Relaxed surfaces of Hf5N2 (C2/c)

Miller indices refer to the conventional cell with roughly a = 14.3 Å, b = 5.5 Å, c = 6.1 Å, beta = 104.5°. A slab's termination, or an adsorbate's site, needn't be the most stable one. Unless it was free, the lattice is the bulk crystal's, which may come from another functional.

A (100) slab (20 Hf and 8 N atoms), relaxed in RPBE:
28
Lattice="5.5605 0 0 0 6.1609 0 0 0 27.5881" pbc="T T F"
Hf 0.346 2.417 7.741
Hf 5.215 5.497 7.741
N 4.161 1.207 8.157
N 1.4 4.288 8.157
Hf 2.345 0.127 8.838
Hf 3.216 3.207 8.838
Hf 5.063 1.027 10.365
Hf 0.497 4.108 10.365
Hf 2.35 1.946 11.717
Hf 3.211 5.027 11.717
N 4.167 0.795 12.418
N 1.393 3.875 12.418
Hf 5.141 2.683 13.134
Hf 0.419 5.764 13.134
Hf 3.199 0.612 14.454
Hf 2.361 3.693 14.454
N 4.174 2.501 15.17
N 1.387 5.581 15.17
Hf 0.43 1.349 15.871
Hf 5.13 4.43 15.871
Hf 3.277 2.268 17.223
Hf 2.283 5.348 17.223
Hf 5.125 0.088 18.751
Hf 0.435 3.169 18.751
N 4.18 2.088 19.431
N 1.38 5.169 19.431
Hf 2.434 0.879 19.847
Hf 3.126 3.959 19.847

A (100) slab with CO added as an adsorbate (1 C, 20 Hf, 8 N and 1 O atoms), relaxed in RPBE with the first 20 atoms held:
30
Lattice="5.5605 0 0 0 6.1609 0 0 0 27.5881" pbc="T T F"
Hf 0.346 2.417 6.491
Hf 5.215 5.497 6.491
N 4.161 1.207 6.907
N 1.4 4.288 6.907
Hf 2.345 0.127 7.588
Hf 3.216 3.207 7.588
Hf 5.063 1.027 9.115
Hf 0.497 4.108 9.115
Hf 2.35 1.946 10.467
Hf 3.211 5.027 10.467
N 4.167 0.795 11.168
N 1.393 3.875 11.168
Hf 5.141 2.683 11.884
Hf 0.419 5.764 11.884
Hf 3.199 0.612 13.204
Hf 2.361 3.693 13.204
N 4.174 2.501 13.92
N 1.387 5.581 13.92
Hf 0.43 1.349 14.621
Hf 5.13 4.43 14.621
Hf 3.288 2.222 16.011
Hf 2.36 5.393 15.954
Hf 0.445 3.226 17.456
Hf 5.263 0.152 17.629
N 1.573 5.113 18.018
N 4.227 2.13 18.144
Hf 3.174 3.9 18.716
Hf 2.599 0.755 18.774
C 4.416 5.643 19.406
O 3.4 5.465 20.302

A (100) slab with CO added as an adsorbate (1 C, 20 Hf, 8 N and 1 O atoms), relaxed in RPBE with the first 20 atoms held:
30
Lattice="5.5605 0 0 0 6.1609 0 0 0 27.5881" pbc="T T F"
Hf 0.346 2.417 6.491
Hf 5.215 5.497 6.491
N 4.161 1.207 6.907
N 1.4 4.288 6.907
Hf 2.345 0.127 7.588
Hf 3.216 3.207 7.588
Hf 5.063 1.027 9.115
Hf 0.497 4.108 9.115
Hf 2.35 1.946 10.467
Hf 3.211 5.027 10.467
N 4.167 0.795 11.168
N 1.393 3.875 11.168
Hf 5.141 2.683 11.884
Hf 0.419 5.764 11.884
Hf 3.199 0.612 13.204
Hf 2.361 3.693 13.204
N 4.174 2.501 13.92
N 1.387 5.581 13.92
Hf 0.43 1.349 14.621
Hf 5.13 4.43 14.621
Hf 3.187 2.269 16.001
Hf 2.367 5.339 15.994
Hf 5.515 0.577 17.588
Hf 0.034 3.625 17.586
N 1.488 5.263 18.097
N 4.055 2.186 18.185
Hf 2.735 0.643 18.791
Hf 2.716 3.695 18.892
C 1.176 2.034 19.076
O 0.743 3.205 19.677
